Relaxed structures from a DFT study of Ag at the coincidence interface of Cu(111) with N-terminated wurtzite AlN(000-1)

They can include metastable forms and reference structures, such as a clean host or a free molecule. Learned potentials proposed many of the starting structures, and made any amorphous part.

A periodic cell (AgAl36Cu87N36), relaxed in r2SCAN with the first 31 atoms held:
160
Lattice="8.849 2.1896 0 -6.3207 6.5687 0 0 0 24.7168" pbc="T T T"
N 1.268 1.197 20.802
N 4.221 1.946 20.802
N 7.165 2.668 20.793
N -0.849 3.388 20.788
N 2.096 4.128 20.802
N 5.052 4.867 20.788
N -2.939 5.585 20.788
N -0.002 6.317 20.793
N 2.95 7.044 20.793
Al 0.83 2.898 21.421
Al 3.788 3.657 21.421
Al -4.21 4.382 21.43
Al 6.73 4.368 21.43
Al -1.256 5.09 21.43
Al 1.677 5.837 21.444
Al -3.354 7.285 21.421
Al -0.411 8.023 21.444
Al 2.526 8.738 21.444
Cu -1.247 3.169 23.728
Cu 5.062 5.321 23.728
Cu -2.551 5.35 23.728
Cu -0.003 0.985 23.821
Cu 6.315 3.136 23.768
Cu 0.018 5.347 23.768
Cu 2.548 5.335 23.821
Cu -5.069 5.356 23.768
Cu -1.281 7.52 23.821
Cu 1.264 7.533 23.75
Cu 2.514 0.971 23.884
Cu 3.793 3.137 23.884
Cu 1.278 3.162 23.884
Cu -3.8 4.61 1.12
Cu -1.267 4.624 1.12
Cu 6.328 4.613 1.118
Cu -0.008 2.43 1.17
Cu 2.528 2.425 1.209
Cu 5.07 2.417 1.183
Cu 7.583 2.417 1.161
Cu 1.263 4.631 1.183
Cu 3.8 4.619 1.17
Cu -5.072 6.794 1.184
Cu -2.53 6.795 1.172
Cu 0.005 6.806 1.162
Cu 2.521 6.808 1.16
Cu -1.274 1.696 3.21
Cu 1.257 1.692 3.227
Cu 3.794 1.691 3.231
Cu 6.319 1.691 3.225
Cu -2.533 3.887 3.19
Cu -0.014 3.886 3.212
Cu 2.525 3.892 3.226
Cu 5.058 3.893 3.211
Cu -3.791 6.067 3.218
Cu -1.267 6.068 3.216
Cu 1.259 6.076 3.227
Cu 3.792 6.081 3.212
Cu 2.52 8.261 3.225
Cu -0.005 0.973 5.273
Cu 2.521 0.968 5.284
Cu -1.274 3.163 5.279
Cu 1.259 3.166 5.269
Cu 3.791 3.161 5.271
Cu 6.314 3.16 5.271
Cu -2.535 5.346 5.294
Cu -0.01 5.348 5.283
Cu -5.058 5.351 5.281
Cu 2.528 5.352 5.278
Cu 5.056 5.352 5.279
Cu -1.275 7.533 5.286
Cu 1.258 7.538 5.282
Cu 0.012 2.434 7.32
Cu 2.514 2.437 7.326
Cu 5.052 2.427 7.328
Cu 7.598 2.436 7.316
Cu 1.248 4.629 7.329
Cu 3.785 4.597 7.328
Cu 6.329 4.604 7.34
Cu -5.066 6.801 7.344
Cu -0.017 6.819 7.336
Cu 2.525 6.803 7.325
Cu -3.805 4.598 7.357
Cu -1.281 4.622 7.359
Cu -2.562 6.818 7.356
Cu -1.18 1.708 9.401
Cu 1.295 1.661 9.422
Cu 3.767 1.82 9.412
Cu 6.394 1.799 9.375
Cu -2.558 3.818 9.44
Cu -0.013 3.876 9.395
Cu 2.457 3.909 9.409
Cu 5.074 3.89 9.406
Cu -3.879 6.006 9.439
Cu 3.741 6.011 9.396
Cu 1.252 6.112 9.376
Cu 2.533 8.222 9.414
Ag -1.311 6.157 9.651
Cu 0.096 0.807 11.43
Cu 2.739 0.87 11.411
Cu 5.227 1.559 11.437
Cu 1.085 3.097 11.424
Cu 3.766 3.493 11.428
Cu 6.442 4.313 11.42
Cu -3.95 4.372 11.408
Cu 2.285 5.421 11.418
Cu -1.303 4.423 11.482
Cu 1.246 7.584 11.508
N 8.819 2.193 13.235
N 1.707 5.849 13.237
N 0.847 2.906 13.334
N 3.791 3.633 13.349
N -4.205 4.372 13.305
N 6.724 4.358 13.326
N -1.257 5.051 13.3
N -3.373 7.282 13.321
N -0.418 7.993 13.257
Al -2.932 5.579 13.847
Al -0.003 6.277 13.811
Al 2.968 7.068 13.83
Al 1.264 1.198 13.877
Al 4.208 1.925 13.891
Al 7.142 2.663 13.863
Al -0.844 3.363 13.896
Al 2.105 4.133 13.882
Al 5.048 4.863 13.881
N 0.005 6.306 15.745
N 1.26 1.198 15.786
N 4.217 1.93 15.793
N 7.157 2.654 15.775
N -0.843 3.378 15.801
N 2.103 4.13 15.789
N 5.051 4.856 15.795
N -2.943 5.584 15.775
N 2.948 7.053 15.755
Al 0.845 2.904 16.383
Al 3.791 3.638 16.38
Al 6.734 4.358 16.379
Al -1.259 5.093 16.362
Al 1.687 5.837 16.366
Al 4.634 6.565 16.364
Al -3.371 7.279 16.376
Al -0.419 8.001 16.372
Al 2.522 8.745 16.377
N 0.845 2.905 18.293
N 3.789 3.638 18.292
N 6.737 4.362 18.287
N -1.259 5.096 18.278
N 1.687 5.831 18.279
N 4.633 6.564 18.279
N -3.37 7.287 18.289
N -0.421 8.011 18.283
N 2.526 8.747 18.285
Al 1.264 1.201 18.887
Al 4.217 1.935 18.884
Al 7.16 2.662 18.883
Al -0.846 3.39 18.873
Al 2.104 4.128 18.885
Al 5.053 4.86 18.874
Al -2.944 5.583 18.873
Al 0.001 6.311 18.882
Al 2.95 7.046 18.882

A periodic cell (AgAl36Cu88N36), relaxed in r2SCAN with the first 31 atoms held:
161
Lattice="8.849 2.1896 0 -6.3207 6.5687 0 0 0 24.7168" pbc="T T T"
N 1.268 1.197 20.802
N 4.221 1.946 20.802
N 7.165 2.668 20.793
N -0.849 3.388 20.788
N 2.096 4.128 20.802
N 5.052 4.867 20.788
N -2.939 5.585 20.788
N -0.002 6.317 20.793
N 2.95 7.044 20.793
Al 0.83 2.898 21.421
Al 3.788 3.657 21.421
Al -4.21 4.382 21.43
Al 6.73 4.368 21.43
Al -1.256 5.09 21.43
Al 1.677 5.837 21.444
Al -3.354 7.285 21.421
Al -0.411 8.023 21.444
Al 2.526 8.738 21.444
Cu -1.247 3.169 23.728
Cu 5.062 5.321 23.728
Cu -2.551 5.35 23.728
Cu -0.003 0.985 23.821
Cu 6.315 3.136 23.768
Cu 0.018 5.347 23.768
Cu 2.548 5.335 23.821
Cu -5.069 5.356 23.768
Cu -1.281 7.52 23.821
Cu 1.264 7.533 23.75
Cu 2.514 0.971 23.884
Cu 3.793 3.137 23.884
Cu 1.278 3.162 23.884
Cu -3.804 4.647 1.115
Cu 6.325 4.648 1.111
Cu -1.27 4.66 1.111
Cu -0.012 2.466 1.163
Cu 2.525 2.46 1.207
Cu 5.066 2.452 1.179
Cu 7.579 2.454 1.157
Cu 1.261 4.667 1.173
Cu 3.799 4.655 1.161
Cu -5.076 6.832 1.182
Cu -2.535 6.831 1.171
Cu 0.001 6.843 1.155
Cu 2.517 6.846 1.154
Cu -1.281 1.763 3.197
Cu 1.248 1.763 3.222
Cu 3.786 1.76 3.226
Cu 6.312 1.758 3.217
Cu -2.538 3.955 3.174
Cu -0.016 3.956 3.197
Cu 2.519 3.964 3.214
Cu 5.052 3.961 3.198
Cu -3.801 6.137 3.215
Cu -1.273 6.137 3.205
Cu 1.25 6.146 3.213
Cu 3.783 6.152 3.198
Cu 2.513 8.33 3.22
Cu -1.279 3.263 5.249
Cu -0.015 1.071 5.266
Cu 2.507 1.072 5.278
Cu 1.256 3.271 5.258
Cu 3.78 3.266 5.258
Cu 6.305 3.258 5.254
Cu -2.548 5.446 5.271
Cu -0.018 5.449 5.267
Cu -5.073 5.452 5.28
Cu 2.513 5.463 5.26
Cu 5.043 5.458 5.252
Cu -1.285 7.633 5.272
Cu 1.246 7.638 5.272
Cu 1.244 0.365 7.346
Cu 0.017 2.573 7.289
Cu 2.517 2.569 7.324
Cu 5.032 2.564 7.306
Cu 7.571 2.556 7.306
Cu -3.823 4.736 7.342
Cu -1.288 4.749 7.318
Cu 6.309 4.746 7.289
Cu 1.243 4.77 7.317
Cu 3.754 4.76 7.296
Cu -2.569 6.938 7.329
Cu -0.033 6.949 7.323
Cu 2.496 6.944 7.34
Cu -1.185 1.884 9.278
Cu 4.984 4.104 9.31
Cu 1.297 1.838 9.412
Cu 3.794 1.873 9.399
Cu 6.302 1.903 9.37
Cu -2.515 4.023 9.375
Cu -0.027 4.075 9.371
Cu 2.458 4.061 9.396
Cu -3.803 6.181 9.427
Cu 3.711 6.231 9.416
Cu -1.314 6.252 9.368
Cu 1.173 6.269 9.411
Cu 2.499 8.423 9.415
Cu 2.676 1.045 11.416
Cu 1.083 3.306 11.403
Cu 3.716 3.445 11.405
Ag 6.379 3.687 11.375
Cu -1.259 4.887 11.358
Cu 2.275 5.545 11.43
Cu 5.063 5.87 11.406
Cu -1.168 7.667 11.403
Cu 0.077 1.111 11.455
Cu -5.135 5.571 11.475
Cu 1.223 7.779 11.491
N 4.637 6.517 13.244
N -0.396 7.939 13.242
N 2.538 8.694 13.245
N 0.839 2.852 13.29
N 3.801 3.584 13.346
N -1.259 5.031 13.269
N 1.717 5.775 13.3
N -3.367 7.252 13.311
N 6.732 4.296 13.431
Al -2.933 5.54 13.822
Al 0.013 6.23 13.829
Al 1.278 1.165 13.894
Al 4.235 1.884 13.878
Al 7.164 2.595 13.912
Al -0.847 3.339 13.858
Al 2.113 4.065 13.885
Al 5.046 4.811 13.909
Al 2.962 6.985 13.896
N 1.263 1.167 15.79
N 4.231 1.895 15.786
N 7.173 2.604 15.802
N -0.835 3.357 15.783
N 2.108 4.083 15.792
N 5.046 4.829 15.808
N -2.945 5.548 15.755
N 0.008 6.271 15.756
N 2.959 7.014 15.785
Al 0.841 2.875 16.39
Al 3.794 3.599 16.388
Al 6.745 4.33 16.363
Al -1.26 5.061 16.362
Al 1.688 5.791 16.376
Al 4.647 6.534 16.39
Al -3.362 7.249 16.372
Al -0.415 7.963 16.391
Al 2.536 8.71 16.403
N 0.845 2.886 18.295
N 3.792 3.618 18.294
N 6.742 4.345 18.277
N -1.26 5.078 18.274
N 1.689 5.81 18.283
N 4.639 6.547 18.289
N -3.366 7.269 18.283
N -0.418 7.992 18.291
N 2.532 8.728 18.297
Al 1.27 1.185 18.893
Al 4.219 1.917 18.891
Al 7.163 2.647 18.886
Al -0.847 3.374 18.877
Al 2.106 4.109 18.891
Al 5.059 4.841 18.878
Al -2.94 5.569 18.882
Al 0.003 6.292 18.887
Al 2.953 7.026 18.891

A periodic cell (AgAl36Cu88N36), relaxed in r2SCAN with the first 31 atoms held:
161
Lattice="8.849 2.1896 0 -6.3207 6.5687 0 0 0 24.7168" pbc="T T T"
N 1.268 1.197 20.802
N 4.221 1.946 20.802
N 7.165 2.668 20.793
N -0.849 3.388 20.788
N 2.096 4.128 20.802
N 5.052 4.867 20.788
N -2.939 5.585 20.788
N -0.002 6.317 20.793
N 2.95 7.044 20.793
Al 0.83 2.898 21.421
Al 3.788 3.657 21.421
Al -4.21 4.382 21.43
Al 6.73 4.368 21.43
Al -1.256 5.09 21.43
Al 1.677 5.837 21.444
Al -3.354 7.285 21.421
Al -0.411 8.023 21.444
Al 2.526 8.738 21.444
Cu -1.247 3.169 23.728
Cu 5.062 5.321 23.728
Cu -2.551 5.35 23.728
Cu -0.003 0.985 23.821
Cu 6.315 3.136 23.768
Cu 0.018 5.347 23.768
Cu 2.548 5.335 23.821
Cu -5.069 5.356 23.768
Cu -1.281 7.52 23.821
Cu 1.264 7.533 23.75
Cu 2.514 0.971 23.884
Cu 3.793 3.137 23.884
Cu 1.278 3.162 23.884
Cu -3.848 4.584 1.114
Cu -1.313 4.597 1.114
Cu 6.28 4.586 1.115
Cu -0.055 2.405 1.163
Cu 2.481 2.399 1.208
Cu 5.022 2.39 1.183
Cu 7.536 2.392 1.155
Cu 1.217 4.606 1.179
Cu 3.753 4.593 1.169
Cu -5.119 6.77 1.177
Cu -2.577 6.768 1.167
Cu -0.043 6.78 1.157
Cu 2.474 6.784 1.156
Cu -1.365 1.647 3.199
Cu 1.165 1.644 3.224
Cu 3.703 1.641 3.225
Cu 6.229 1.642 3.219
Cu -2.622 3.839 3.179
Cu -0.101 3.838 3.203
Cu 2.433 3.844 3.223
Cu 4.966 3.843 3.208
Cu -3.884 6.02 3.209
Cu -1.356 6.019 3.205
Cu 1.168 6.031 3.218
Cu 3.7 6.034 3.204
Cu 2.431 8.214 3.22
Cu -0.145 0.899 5.272
Cu 2.389 0.894 5.279
Cu -1.402 3.089 5.261
Cu 1.129 3.089 5.269
Cu 3.657 3.086 5.263
Cu 6.183 3.088 5.264
Cu -2.666 5.274 5.271
Cu -0.138 5.274 5.268
Cu 2.389 5.284 5.264
Cu 4.923 5.282 5.259
Cu -1.403 7.459 5.271
Cu 1.122 7.467 5.277
Cu 3.652 7.467 5.276
Cu -0.164 2.34 7.32
Cu 2.351 2.335 7.33
Cu 4.876 2.329 7.312
Cu 7.403 2.33 7.328
Cu -3.981 4.518 7.324
Cu -1.448 4.528 7.33
Cu 1.075 4.523 7.324
Cu 3.599 4.524 7.291
Cu 6.154 4.522 7.314
Cu -5.25 6.71 7.327
Cu -2.719 6.717 7.34
Cu -0.196 6.702 7.328
Cu 2.327 6.705 7.327
Cu 4.805 3.81 9.304
Cu -1.405 1.59 9.369
Cu 1.083 1.554 9.409
Cu 3.59 1.614 9.419
Cu 6.104 1.555 9.365
Cu -2.765 3.779 9.38
Cu -0.246 3.77 9.402
Cu 2.278 3.788 9.392
Cu -4.035 5.937 9.384
Cu 0.989 5.944 9.413
Cu 3.556 5.945 9.369
Cu -1.541 5.97 9.422
Cu 2.306 8.097 9.396
Cu -0.039 0.611 11.426
Cu 2.455 0.725 11.404
Cu 0.96 2.981 11.422
Cu -1.642 3.088 11.441
Ag 6.043 3.109 11.402
Cu 3.487 3.193 11.418
Cu -4.092 4.455 11.356
Cu -0.43 5.17 11.443
Cu 2.26 5.339 11.407
Cu -1.463 7.406 11.492
Cu 0.994 7.365 11.488
N 0.039 0.04 13.296
N -2.046 2.228 13.285
N 3.846 3.646 13.301
N -4.148 4.402 13.268
N -1.162 5.117 13.288
N 1.76 5.871 13.26
N -3.302 7.305 13.282
N -0.364 8.025 13.292
N 0.911 2.936 13.365
Al 5.099 4.89 13.833
Al -2.866 5.595 13.821
Al 3.025 7.095 13.827
Al 1.328 1.229 13.886
Al 4.26 1.957 13.902
Al 7.219 2.708 13.9
Al -0.77 3.421 13.91
Al 2.171 4.157 13.887
Al 0.077 6.327 13.904
N 1.312 1.22 15.793
N 4.256 1.95 15.796
N 7.198 2.687 15.791
N -0.801 3.411 15.805
N 2.15 4.153 15.793
N 5.093 4.873 15.761
N -2.895 5.602 15.755
N 0.053 6.335 15.795
N 2.993 7.071 15.755
Al -2.079 2.202 16.383
Al 0.889 2.925 16.386
Al 3.834 3.661 16.381
Al -4.171 4.391 16.354
Al -1.222 5.117 16.383
Al 1.741 5.855 16.388
Al -6.28 6.575 16.379
Al -3.327 7.293 16.383
Al -0.381 8.035 16.394
N -2.091 2.189 18.285
N 0.868 2.917 18.293
N 3.815 3.65 18.289
N -4.19 4.384 18.269
N -1.238 5.109 18.285
N 1.713 5.842 18.289
N -6.3 6.569 18.284
N -3.345 7.296 18.29
N -0.398 8.027 18.292
Al 1.286 1.211 18.89
Al 4.237 1.947 18.892
Al 7.184 2.676 18.888
Al -0.824 3.402 18.88
Al 2.127 4.137 18.891
Al 5.074 4.872 18.881
Al -2.925 5.592 18.882
Al 0.024 6.324 18.889
Al 2.975 7.058 18.886

A slab (AgAl36Cu88N36, net moment 4.8 μB), relaxed in r2SCAN with the first 31 atoms held:
161
Lattice="8.849 2.1896 0 -6.3207 6.5687 0 0 0 35.87" pbc="T T F"
N 1.267 1.196 14.029
N 4.219 1.945 14.029
N 7.164 2.667 14.021
N -0.851 3.387 14.015
N 2.095 4.127 14.029
N 5.051 4.865 14.015
N -2.94 5.584 14.015
N -0.003 6.316 14.021
N 2.949 7.043 14.021
Al 0.829 2.896 14.648
Al 3.787 3.656 14.648
Al -3.355 7.284 14.648
Al -4.211 4.38 14.658
Al 6.729 4.367 14.658
Al -1.257 5.089 14.658
Al 1.676 5.836 14.672
Al -0.412 8.021 14.672
Al 2.525 8.737 14.672
Cu -0.004 0.984 17.049
Cu 6.314 3.134 16.995
Cu -1.249 3.168 16.955
Cu -2.552 5.348 16.955
Cu 0.017 5.346 16.995
Cu 2.546 5.334 17.049
Cu 5.061 5.319 16.955
Cu -5.071 5.355 16.995
Cu -1.282 7.519 17.049
Cu 1.263 7.531 16.978
Cu 2.513 0.97 17.111
Cu 3.792 3.136 17.111
Cu 1.276 3.161 17.111
Ag 1.386 7.496 4.841
N 0.828 2.913 6.531
N 1.673 5.877 6.544
N -0.405 8.013 6.5
N 2.491 8.714 6.543
N 4.624 6.562 6.579
N 3.779 3.643 6.712
N -3.384 7.292 6.712
N 6.731 4.363 6.757
N -1.27 5.109 6.757
Al 1.183 1.22 6.982
Al 2.031 4.156 6.982
Al 4.282 1.916 7.058
Al 7.157 2.611 7.107
Al -0.787 3.379 7.094
Al 5.027 4.923 7.105
Al -3.01 5.543 7.105
Al 0.024 6.365 7.107
Al 2.972 7.039 7.092
N 1.262 1.196 8.979
N 4.213 1.937 9.003
N 7.159 2.666 9.038
N -0.85 3.396 9.031
N 2.109 4.135 8.979
N 5.057 4.849 9.037
N -2.944 5.59 9.038
N -0.004 6.317 9.038
N 2.95 7.045 9.04
Al 0.856 2.904 9.55
Al 2.939 0.727 9.582
Al 3.778 3.638 9.582
Al 6.74 4.364 9.606
Al -1.262 5.101 9.607
Al 1.691 5.827 9.585
Al 4.629 6.561 9.592
Al -0.426 8.019 9.602
Al 2.533 8.746 9.585
N 0.845 2.906 11.498
N 3.786 3.639 11.514
N 6.738 4.367 11.523
N -1.262 5.096 11.523
N 1.685 5.826 11.517
N 4.637 6.561 11.517
N -3.372 7.292 11.513
N -0.426 8.018 11.522
N 2.527 8.752 11.517
Al 1.262 1.206 12.097
Al 4.212 1.939 12.102
Al 7.163 2.665 12.097
Al -0.841 3.39 12.088
Al 2.1 4.125 12.097
Al 5.052 4.859 12.091
Al -2.947 5.587 12.091
Al 0.002 6.314 12.097
Al 2.949 7.046 12.09
Cu -0.009 2.426 19.12
Cu 5.067 2.409 19.133
Cu 7.581 2.412 19.108
Cu -3.804 4.605 19.062
Cu -1.267 4.618 19.062
Cu 1.264 4.627 19.132
Cu 3.799 4.612 19.12
Cu 6.326 4.604 19.062
Cu -5.075 6.793 19.132
Cu -2.533 6.79 19.12
Cu 0.004 6.802 19.109
Cu 2.52 6.804 19.109
Cu 2.526 2.42 19.165
Cu -2.535 3.874 21.124
Cu -1.279 1.681 21.159
Cu 1.25 1.683 21.188
Cu 3.792 1.679 21.189
Cu 6.319 1.68 21.182
Cu -0.012 3.879 21.163
Cu 2.523 3.882 21.189
Cu 5.056 3.876 21.164
Cu -3.8 6.057 21.164
Cu -1.264 6.059 21.159
Cu 1.259 6.07 21.183
Cu 3.787 6.072 21.16
Cu 2.516 8.252 21.182
Cu -0.018 0.952 23.241
Cu 2.514 0.951 23.239
Cu -1.278 3.143 23.21
Cu 3.789 3.141 23.238
Cu 6.312 3.138 23.24
Cu 1.254 3.15 23.238
Cu -5.071 5.336 23.241
Cu -2.535 5.33 23.211
Cu -0.005 5.336 23.241
Cu 2.521 5.342 23.242
Cu 5.049 5.338 23.21
Cu -1.268 7.516 23.242
Cu 1.255 7.523 23.257
Cu -0.013 2.411 25.276
Cu 2.516 2.409 25.297
Cu 5.053 2.401 25.311
Cu 7.575 2.397 25.326
Cu -3.801 4.602 25.273
Cu -1.275 4.594 25.272
Cu 1.254 4.611 25.313
Cu 3.783 4.599 25.277
Cu 6.304 4.6 25.27
Cu -5.08 6.783 25.313
Cu -2.543 6.784 25.28
Cu -0.004 6.796 25.329
Cu 2.504 6.793 25.328
Cu -1.299 1.677 27.308
Cu 1.233 1.681 27.337
Cu 3.786 1.656 27.338
Cu -2.54 3.863 27.327
Cu -0.015 3.853 27.345
Cu 2.531 3.88 27.338
Cu 5.037 3.875 27.345
Cu -1.267 6.032 27.315
Cu 3.792 6.074 27.31
Cu -3.792 6.055 27.353
Cu 6.301 1.708 27.453
Cu 1.227 6.034 27.458
Cu 2.547 8.235 27.456
Cu 2.438 0.939 29.335
Cu -0.146 1.123 29.326
Cu 3.834 3.079 29.334
Cu 1.278 3.217 29.335
Cu -3.827 4.574 29.307
Cu -1.267 4.609 29.308
Cu 6.329 4.566 29.307
Cu 2.729 5.36 29.327
Cu -1.356 7.316 29.327
Cu 1.25 7.521 29.38

A slab (AgAl36Cu88N36, net moment 4.9 μB), relaxed in r2SCAN with the first 31 atoms held:
161
Lattice="8.849 2.1896 0 -6.3207 6.5687 0 0 0 35.87" pbc="T T F"
N 1.267 1.196 14.029
N 4.219 1.945 14.029
N 7.164 2.667 14.021
N -0.851 3.387 14.015
N 2.095 4.127 14.029
N 5.051 4.865 14.015
N -2.94 5.584 14.015
N -0.003 6.316 14.021
N 2.949 7.043 14.021
Al 0.829 2.896 14.648
Al 3.787 3.656 14.648
Al -3.355 7.284 14.648
Al -4.211 4.38 14.658
Al 6.729 4.367 14.658
Al -1.257 5.089 14.658
Al 1.676 5.836 14.672
Al -0.412 8.021 14.672
Al 2.525 8.737 14.672
Cu -0.004 0.984 17.049
Cu 6.314 3.134 16.995
Cu -1.249 3.168 16.955
Cu -2.552 5.348 16.955
Cu 0.017 5.346 16.995
Cu 2.546 5.334 17.049
Cu 5.061 5.319 16.955
Cu -5.071 5.355 16.995
Cu -1.282 7.519 17.049
Cu 1.263 7.531 16.978
Cu 2.513 0.97 17.111
Cu 3.792 3.136 17.111
Cu 1.276 3.161 17.111
Ag 0.057 0.049 4.471
N 0.842 2.901 6.492
N 4.63 6.563 6.492
N -0.417 8.021 6.492
N 2.529 8.75 6.558
N 3.791 3.639 6.723
N 6.742 4.363 6.733
N -1.265 5.098 6.726
N 1.689 5.832 6.733
N -3.378 7.291 6.736
Al 1.214 1.256 7.071
Al 4.293 1.915 7.073
Al 7.145 2.597 7.06
Al -0.766 3.373 7.074
Al 2.047 4.066 7.072
Al 5.034 4.936 7.07
Al -3.008 5.53 7.074
Al -0.021 6.394 7.073
Al 3.017 7.065 7.06
N 1.262 1.203 9.017
N 4.21 1.938 9.018
N 7.167 2.665 9.01
N -0.846 3.396 9.018
N 2.108 4.128 9.017
N 5.055 4.852 9.016
N -2.947 5.589 9.019
N 0 6.312 9.017
N 2.946 7.05 9.01
Al 0.844 2.906 9.589
Al 3.79 3.639 9.595
Al 6.741 4.363 9.588
Al -1.264 5.098 9.593
Al 1.689 5.832 9.59
Al 4.63 6.56 9.582
Al -3.375 7.291 9.594
Al -0.42 8.021 9.585
Al 2.527 8.748 9.594
N 0.842 2.908 11.515
N 3.789 3.64 11.518
N 6.738 4.367 11.51
N -1.262 5.097 11.512
N 1.686 5.83 11.514
N 4.634 6.562 11.507
N -3.371 7.29 11.518
N -0.423 8.017 11.51
N 2.526 8.749 11.516
Al 1.263 1.203 12.103
Al 4.216 1.938 12.103
Al 7.161 2.665 12.099
Al -0.847 3.392 12.093
Al 2.103 4.128 12.103
Al 5.054 4.86 12.093
Al -2.947 5.585 12.093
Al 0 6.315 12.098
Al 2.949 7.046 12.099
Cu -0.009 2.426 19.12
Cu 5.068 2.409 19.133
Cu 7.581 2.412 19.109
Cu -3.803 4.605 19.063
Cu -1.267 4.618 19.063
Cu 1.264 4.627 19.133
Cu 3.799 4.612 19.121
Cu 6.326 4.605 19.063
Cu -5.075 6.793 19.132
Cu -2.533 6.79 19.121
Cu 0.005 6.802 19.11
Cu 2.52 6.804 19.11
Cu 2.526 2.42 19.165
Cu -2.535 3.874 21.125
Cu -1.278 1.681 21.159
Cu 1.251 1.683 21.188
Cu 3.792 1.68 21.189
Cu 6.319 1.68 21.183
Cu -0.012 3.879 21.164
Cu 2.523 3.882 21.189
Cu 5.056 3.876 21.165
Cu -3.8 6.058 21.164
Cu -1.264 6.059 21.16
Cu 1.259 6.071 21.183
Cu 3.787 6.072 21.16
Cu 2.516 8.252 21.182
Cu -0.017 0.952 23.242
Cu 2.514 0.951 23.24
Cu -1.278 3.143 23.21
Cu 3.789 3.141 23.239
Cu 6.312 3.138 23.24
Cu 1.255 3.15 23.239
Cu -5.071 5.336 23.242
Cu -2.535 5.33 23.211
Cu -0.005 5.337 23.242
Cu 2.522 5.342 23.242
Cu 5.049 5.338 23.211
Cu -1.267 7.516 23.242
Cu 1.255 7.523 23.258
Cu -0.013 2.412 25.276
Cu 2.516 2.409 25.297
Cu 5.053 2.401 25.312
Cu 7.575 2.397 25.327
Cu -3.801 4.602 25.273
Cu -1.275 4.594 25.272
Cu 1.254 4.611 25.313
Cu 3.784 4.599 25.277
Cu 6.305 4.6 25.271
Cu -5.079 6.784 25.314
Cu -2.542 6.784 25.28
Cu -0.004 6.796 25.33
Cu 2.505 6.793 25.329
Cu -1.299 1.677 27.309
Cu 1.234 1.681 27.338
Cu 3.786 1.655 27.339
Cu -2.539 3.863 27.328
Cu -0.015 3.853 27.346
Cu 2.532 3.88 27.338
Cu 5.038 3.875 27.346
Cu -1.266 6.032 27.315
Cu 3.793 6.074 27.311
Cu -3.792 6.055 27.353
Cu 6.302 1.707 27.454
Cu 1.228 6.033 27.459
Cu 2.547 8.235 27.457
Cu 2.438 0.938 29.336
Cu -0.145 1.123 29.327
Cu 3.834 3.079 29.335
Cu 1.279 3.216 29.335
Cu -3.826 4.575 29.308
Cu -1.266 4.61 29.308
Cu 6.329 4.567 29.308
Cu 2.73 5.359 29.328
Cu -1.356 7.316 29.328
Cu 1.25 7.52 29.381
